Relaxed point defects in SnGe7Te8 (R3m)

Each is one defect in a periodic cell, named by the atoms that it adds and removes. Nearby atoms may have rearranged, and its site needn't be the most stable one. Unless it was free, the lattice is the bulk crystal's, which may come from another functional.

One interstitial Pb atom (Ge28PbSn4Te32, charge +2), loosely relaxed in r2SCAN+rVV10:
65
Lattice="-8.4153 -4.8586 7.2788 0 9.7171 7.2788 -8.4153 4.8586 -7.2788" pbc="T T T"
Te -8.425 7.23 -5.378
Te -8.439 4.76 -2.559
Te -4.109 4.646 -1.767
Te -10.447 8.299 -1.79
Te -6.389 8.304 -1.801
Te -10.561 1.21 -1.684
Te -6.276 1.198 -1.693
Te -12.713 4.651 -1.741
Te -8.417 11.888 -1.675
Ge -5.899 3.462 -0.186
Ge -8.411 7.655 -0.157
Ge -12.64 0.176 -0.118
Ge -4.187 0.176 -0.128
Ge -10.941 3.455 -0.145
Sn -8.414 0.227 0.149
Sn -12.571 7.287 0.075
Sn -4.264 7.277 0.062
Pb -8.411 4.843 0.409
Te -4.363 2.396 1.839
Te -10.599 13.153 1.824
Te -6.236 13.158 1.827
Te -12.484 2.38 1.858
Te -8.416 9.422 1.91
Te -6.308 -1.347 2.033
Te -14.736 5.889 2.03
Te -2.099 5.89 2.03
Te -12.647 9.597 2.076
Te -4.183 9.583 2.063
Te -8.414 2.368 2.38
Te -6.28 6.045 2.448
Te -10.547 6.052 2.44
Ge -8.416 12.178 3.249
Ge -4.217 -2.36 3.542
Ge -14.8 1.348 3.495
Ge -2.054 1.366 3.489
Ge -8.408 -2.247 3.627
Ge -10.562 8.6 3.585
Ge -6.26 8.594 3.582
Ge -10.584 1.436 3.714
Ge -6.238 1.444 3.707
Ge -12.725 5.052 3.789
Ge -4.1 5.05 3.791
Ge -8.409 5.096 4.037
Te -14.661 10.836 5.526
Te -2.173 10.835 5.518
Te -8.415 -0.123 5.619
Te -10.49 3.516 5.71
Te -6.349 3.522 5.713
Te -12.606 7.193 5.696
Te -4.228 7.191 5.698
Te -8.414 7.237 5.841
Sn -8.415 -4.797 7.215
Ge -10.459 -1.042 7.23
Ge -6.364 -1.038 7.24
Ge -14.709 6.21 7.228
Ge -2.118 6.213 7.227
Ge -8.414 2.595 7.339
Ge -10.517 6.264 7.357
Ge -6.305 6.269 7.362
Te -8.416 4.711 9.303
Te -10.516 8.362 9.306
Ge -12.597 7.349 10.808
Ge -8.411 0.079 10.883
Ge -10.487 3.799 10.924
Ge -6.335 3.806 10.931

One interstitial Pb atom (Ge28PbSn4Te32), loosely relaxed in r2SCAN+rVV10:
65
Lattice="-8.4153 -4.8586 7.2788 0 9.7171 7.2788 -8.4153 4.8586 -7.2788" pbc="T T T"
Te -10.627 3.544 -5.262
Te -8.447 7.246 -5.228
Ge -8.489 2.622 -3.682
Ge -10.239 6.275 -3.424
Te -4.284 4.653 -1.82
Te -8.513 4.697 -1.66
Te -6.404 8.342 -1.67
Te -12.741 4.638 -1.565
Te -8.461 11.95 -1.59
Te -10.283 8.353 -1.416
Ge -12.696 0.188 -0.083
Ge -6.31 3.741 -0.095
Ge -2.295 3.754 -0.057
Sn -8.497 0.098 -0.01
Sn -0.099 0.121 0.003
Ge -10.552 3.807 0.04
Sn -4.249 7.307 0.035
Sn -12.668 7.372 0.135
Ge -10.487 11.08 0.1
Ge -8.288 7.385 0.157
Te -4.298 2.223 1.199
Te -8.662 2.415 1.886
Te -12.724 2.259 1.973
Te -6.362 5.752 2.012
Te -2.133 5.801 2.006
Te -14.807 5.878 2.043
Te -8.478 9.549 2.034
Te -4.283 9.556 2.047
Te -6.394 13.193 1.955
Te -10.58 5.886 2.068
Te -12.704 9.652 2.115
Ge -4.216 5.121 3.545
Ge -12.693 -2.323 3.557
Ge -8.491 -2.259 3.589
Ge -4.282 -2.284 3.643
Ge -14.774 1.369 3.632
Ge -10.622 1.39 3.594
Ge -6.372 8.647 3.633
Pb -6.514 1.298 3.708
Ge -8.489 4.918 3.692
Ge -0.028 4.932 3.708
Ge -12.686 5.002 3.662
Ge -10.603 8.691 3.668
Ge -4.017 2.632 3.811
Te -6.378 10.8 5.413
Te -2.215 10.77 5.393
Te -14.747 10.818 5.541
Te -10.683 10.839 5.533
Te -8.495 -0.208 5.627
Te -10.544 3.486 5.569
Te -4.251 6.92 5.619
Te -12.698 7.137 5.63
Te -8.53 7.072 5.623
Te -6.58 3.596 5.884
Ge -4.283 9.731 6.911
Ge -6.431 -1.079 7.324
Ge -6.466 6.146 7.265
Ge -14.766 6.222 7.279
Ge -10.614 6.217 7.265
Ge -8.59 2.609 7.386
Te -10.608 8.316 9.223
Te -6.372 8.303 9.241
Te -8.493 4.713 9.307
Ge -10.588 3.767 10.879
Ge -6.373 3.828 10.942

One interstitial Pb atom (Ge28PbSn4Te32, charge -2), relaxed in r2SCAN+rVV10:
65
Lattice="-8.4153 -4.8586 7.2788 0 9.7171 7.2788 -8.4153 4.8586 -7.2788" pbc="T T T"
Ge -8.188 2.842 -3.983
Ge -10.064 6.263 -3.75
Ge -7.739 5.297 -3.309
Te -10.466 1.281 -1.81
Te -2.187 1.288 -1.812
Te -6.329 8.173 -1.846
Te -8.349 11.907 -1.801
Te -6.206 1.366 -1.735
Te -12.444 4.737 -1.679
Te -10.295 8.32 -1.747
Te -4.26 4.715 -1.242
Te -8.316 4.777 -0.832
Ge -12.53 0.267 -0.237
Ge -4.163 0.369 -0.092
Sn -8.318 0.286 -0.039
Ge -14.557 3.909 -0.008
Sn -12.469 7.412 0.022
Ge -8.28 7.466 0.012
Sn -4.218 7.372 0.075
Ge -10.696 3.821 0.302
Ge -6.115 3.82 0.555
Te -12.709 2.277 1.702
Te -10.476 13.24 1.762
Te -6.23 -1.288 1.961
Te -14.624 5.929 1.99
Te -12.523 9.702 2.044
Te -4.101 2.305 2.062
Te -2 5.971 2.092
Te -8.328 9.702 2.05
Te -4.158 9.742 2.092
Te -8.243 2.418 2.178
Te -10.442 5.975 2.165
Te -6.22 6.067 2.267
Ge -12.603 -2.21 3.371
Ge -4.052 -2.202 3.538
Ge -13.755 0.237 3.461
Ge -8.323 -2.178 3.578
Ge -16.696 4.918 3.617
Ge -10.397 8.807 3.627
Ge -6.138 1.454 3.724
Ge -12.584 5.013 3.666
Ge -8.336 5.018 3.749
Ge -4.065 5.07 3.741
Ge -6.26 8.862 3.689
Pb -10.577 1.29 3.757
Te -14.581 10.9 5.387
Te -12.563 7.095 5.521
Te -8.321 -0.117 5.637
Te -6.271 3.586 5.648
Te -8.316 7.22 5.674
Te -4.12 7.231 5.653
Te -10.37 3.631 5.783
Ge -14.679 5.874 6.939
Sn -8.365 -4.698 7.102
Ge -1.982 6.224 7.196
Ge -10.455 6.253 7.184
Ge -8.303 2.669 7.33
Ge -6.205 6.333 7.28
Ge -10.272 -1.055 7.426
Te -14.657 8.138 8.675
Te -8.343 -2.384 8.959
Te -10.421 8.355 9.154
Te -8.334 4.789 9.269
Ge -10.46 3.918 10.896
Ge -6.202 3.883 10.874

One interstitial Pb atom (Ge28PbSn4Te32, charge -4), loosely relaxed in r2SCAN+rVV10:
65
Lattice="-8.4153 -4.8586 7.2788 0 9.7171 7.2788 -8.4153 4.8586 -7.2788" pbc="T T T"
Te -8.367 7.083 -5.388
Ge -8.393 2.71 -3.8
Ge -10.198 6.193 -3.464
Ge -5.522 5.173 -3.067
Te -12.618 4.699 -1.878
Te -8.342 4.754 -1.876
Te -2.197 1.306 -1.789
Te -6.207 1.328 -1.738
Te -10.267 8.345 -1.669
Te -8.338 11.862 -1.748
Te -6.126 8.342 -0.994
Te -4.088 4.836 -0.864
Ge -10.553 3.785 -0.17
Ge -4.205 0.361 -0.087
Sn -8.396 0.228 -0.013
Sn -12.501 7.353 -0.01
Ge -8.336 7.32 0.211
Ge -6.204 3.798 0.521
Sn -3.874 7.375 0.64
Te -12.579 2.308 1.184
Te -6.362 13.253 1.684
Te -14.616 5.824 1.821
Te -10.519 13.269 1.848
Te -10.469 5.77 1.877
Te -12.567 9.607 1.934
Te -4.252 2.333 1.992
Te -8.349 9.565 1.989
Te -8.427 2.38 2.062
Te -4.145 9.924 2.25
Te -1.756 5.768 2.323
Te -6.237 5.953 2.29
Ge -4.171 -2.24 3.515
Ge -8.449 -2.136 3.519
Ge -12.754 -1.796 3.524
Ge -10.491 8.635 3.54
Ge -16.221 4.394 3.568
Ge -12.581 4.901 3.578
Pb -11.083 1.297 3.661
Ge -6.39 1.433 3.651
Ge -14.04 2.739 3.732
Ge -8.435 4.941 3.704
Ge -6.212 8.871 3.749
Ge -3.964 4.986 3.794
Te -10.511 10.811 5.305
Te -8.465 -0.108 5.527
Te -12.569 7.04 5.513
Te -6.353 3.539 5.564
Te -8.346 7.141 5.59
Te -4.119 7.193 5.641
Te -10.47 3.593 5.791
Ge -12.622 9.787 6.903
Ge -6.244 -1.043 7.104
Ge -10.469 6.204 7.147
Ge -14.673 6.217 7.188
Ge -6.265 6.278 7.24
Ge -1.982 6.279 7.248
Ge -8.355 2.606 7.269
Ge -10.18 -1.117 7.615
Te -10.498 8.389 9.082
Te -6.287 8.392 9.149
Te -8.391 4.747 9.231
Ge -6.27 3.773 10.777
Ge -10.488 4.015 11.006
Te -6.25 5.932 12.551
Sn -8.398 4.883 14.305

One interstitial Pb atom (Ge28PbSn4Te32, charge -3, atomic moments summing to 0.5 μB), loosely relaxed in r2SCAN+rVV10:
65
Lattice="-8.4153 -4.8586 7.2788 0 9.7171 7.2788 -8.4153 4.8586 -7.2788" pbc="T T T"
Ge -9.946 6.201 -3.772
Ge -7.726 5.041 -3.308
Te -10.436 1.277 -1.867
Te -6.182 8.138 -1.878
Te -2.204 1.31 -1.801
Te -12.46 4.742 -1.751
Te -10.224 8.251 -1.792
Te -8.335 11.917 -1.792
Te -6.206 1.38 -1.698
Te -4.208 4.703 -1.054
Te -8.255 4.797 -0.802
Ge -12.538 0.282 -0.299
Ge -4.174 0.362 -0.097
Ge -8.169 7.447 -0.063
Sn -8.344 0.276 -0.015
Sn -12.43 7.395 0.005
Ge -10.707 3.736 0.19
Sn -4.172 7.431 0.202
Ge -6.111 3.755 0.632
Te -12.74 2.323 1.525
Te -16.649 2.464 1.712
Te -10.48 13.202 1.723
Te -6.259 -1.286 1.958
Te -14.601 5.922 1.96
Te -8.314 9.614 2.013
Te -12.531 9.68 2.01
Te -4.104 2.286 2.128
Te -10.426 5.927 2.104
Te -1.956 5.949 2.127
Te -8.291 2.397 2.197
Te -4.161 9.821 2.169
Te -6.198 6.043 2.303
Ge -8.224 12.404 3.216
Ge -12.837 -1.866 3.38
Ge -4.073 -2.204 3.521
Ge -8.409 -2.151 3.558
Ge -12.569 4.975 3.63
Ge -10.398 8.759 3.572
Pb -10.751 1.325 3.676
Ge -6.167 1.451 3.731
Ge -16.65 4.922 3.657
Ge -8.346 4.992 3.742
Ge -4.027 5.018 3.745
Ge -6.235 8.855 3.707
Ge -13.729 0.631 3.918
Te -14.611 10.904 5.34
Te -12.561 7.077 5.482
Te -8.398 -0.09 5.617
Te -6.268 3.581 5.654
Te -8.325 7.216 5.668
Te -4.124 7.235 5.653
Te -10.372 3.623 5.789
Ge -14.666 5.949 6.987
Sn -8.398 -4.655 7.089
Ge -6.15 -0.931 7.202
Ge -10.471 6.249 7.177
Ge -1.984 6.201 7.17
Ge -8.306 2.66 7.321
Ge -6.219 6.333 7.279
Ge -10.19 -1.088 7.511
Te -14.677 8.178 8.65
Te -10.507 8.393 9.144
Te -8.355 4.799 9.265
Ge -6.224 3.88 10.845
Ge -10.492 3.964 10.927

One interstitial Pb atom (Ge28PbSn4Te32, charge -1, atomic moments summing to 0.6 μB), loosely relaxed in r2SCAN+rVV10:
65
Lattice="-8.4153 -4.8586 7.2788 0 9.7171 7.2788 -8.4153 4.8586 -7.2788" pbc="T T T"
Te -10.641 3.572 -5.252
Te -8.462 7.243 -5.229
Ge -8.496 2.621 -3.686
Ge -10.271 6.308 -3.396
Te -4.285 4.654 -1.861
Te -8.53 4.685 -1.674
Te -6.402 8.346 -1.668
Te -8.472 11.951 -1.591
Te -12.734 4.625 -1.526
Te -10.306 8.378 -1.43
Ge -12.697 0.199 -0.073
Ge -6.318 3.746 -0.118
Ge -2.312 3.728 -0.071
Sn -8.479 0.108 -0.02
Sn -0.101 0.129 -0.001
Sn -4.249 7.3 0.049
Ge -10.543 3.804 0.058
Ge -8.309 7.396 0.137
Te -4.329 2.249 1.13
Te -8.64 2.411 1.895
Te -12.721 2.257 1.991
Te -6.344 5.725 1.995
Te -2.143 5.769 1.986
Te -8.472 9.542 2.035
Te -4.279 9.543 2.024
Te -6.395 13.191 1.958
Te -14.799 5.889 2.066
Te -10.574 5.89 2.076
Te -12.7 9.659 2.116
Ge -12.692 -2.329 3.562
Ge -8.49 -2.256 3.591
Ge -4.278 -2.271 3.649
Ge -14.795 1.376 3.648
Ge -10.609 1.392 3.614
Ge -4.219 5.084 3.576
Ge -6.36 8.598 3.613
Pb -6.49 1.304 3.746
Ge -4.043 2.616 3.679
Ge -8.47 4.914 3.687
Ge -0.046 4.937 3.701
Ge -12.682 5.01 3.675
Ge -10.596 8.687 3.658
Te -2.21 10.748 5.383
Te -6.364 10.754 5.393
Te -14.741 10.822 5.545
Te -10.68 10.838 5.536
Te -8.486 -0.211 5.637
Te -10.542 3.486 5.581
Te -12.699 7.14 5.644
Te -8.518 7.071 5.637
Te -4.247 7.02 5.681
Te -6.564 3.609 5.871
Ge -4.272 9.68 6.942
Ge -14.775 6.225 7.286
Ge -10.609 6.218 7.274
Ge -6.424 6.17 7.273
Ge -6.433 -1.078 7.354
Sn -4.25 2.511 7.387
Ge -8.58 2.608 7.382
Ge -2.116 6.246 7.374
Te -10.6 8.321 9.226
Te -6.354 8.328 9.247
Te -8.496 4.706 9.317
Ge -10.601 3.735 10.877
Ge -6.377 3.829 10.936

One interstitial Pb atom (Ge28PbSn4Te32, charge +1, atomic moments summing to 0.6 μB), relaxed in r2SCAN+rVV10:
65
Lattice="-8.4153 -4.8586 7.2788 0 9.7171 7.2788 -8.4153 4.8586 -7.2788" pbc="T T T"
Te -10.637 3.557 -5.247
Te -8.449 7.23 -5.216
Ge -8.496 2.606 -3.709
Ge -10.206 6.19 -3.46
Te -4.285 4.648 -1.785
Te -8.544 4.709 -1.697
Te -6.413 8.354 -1.69
Te -8.459 11.948 -1.595
Te -12.73 4.651 -1.537
Te -10.32 8.39 -1.424
Ge -12.701 0.173 -0.083
Ge -6.307 3.753 -0.101
Ge -2.273 3.758 -0.059
Sn -8.503 0.083 -0.028
Sn -0.089 0.102 -0.009
Ge -10.578 3.811 0.03
Sn -4.255 7.322 0.012
Ge -8.304 7.423 0.138
Ge -10.489 11.089 0.083
Sn -12.667 7.386 0.174
Te -4.333 2.24 1.264
Te -8.672 2.412 1.896
Te -12.721 2.263 1.957
Te -6.354 5.748 2.004
Te -2.134 5.816 1.993
Te -14.798 5.878 2.05
Te -8.485 9.562 2.037
Te -6.392 13.19 1.959
Te -10.575 5.887 2.07
Te -4.28 9.559 2.052
Te -12.699 9.665 2.141
Ge -4.211 5.159 3.545
Ge -12.695 -2.334 3.554
Ge -8.496 -2.286 3.574
Ge -14.755 1.378 3.619
Ge -10.629 1.389 3.573
Ge -6.378 8.652 3.632
Ge -4.283 -2.287 3.656
Pb -6.545 1.237 3.661
Ge -8.493 4.916 3.682
Ge -0.026 4.944 3.695
Ge -12.679 5.009 3.672
Ge -10.605 8.687 3.677
Ge -4.007 2.631 3.899
Te -6.375 10.796 5.416
Te -2.225 10.774 5.421
Te -10.685 10.837 5.544
Te -8.483 -0.207 5.64
Te -10.536 3.482 5.563
Te -4.254 6.945 5.622
Te -12.697 7.137 5.636
Te -8.528 7.063 5.625
Te -14.744 10.821 5.552
Te -6.542 3.594 5.856
Ge -4.293 9.735 6.916
Ge -6.467 6.133 7.241
Ge -6.397 -1.076 7.328
Ge -14.763 6.223 7.283
Ge -10.614 6.213 7.265
Ge -8.57 2.603 7.355
Te -10.609 8.313 9.23
Te -6.371 8.278 9.248
Te -8.485 4.707 9.307
Ge -10.58 3.779 10.884
Ge -6.372 3.828 10.952
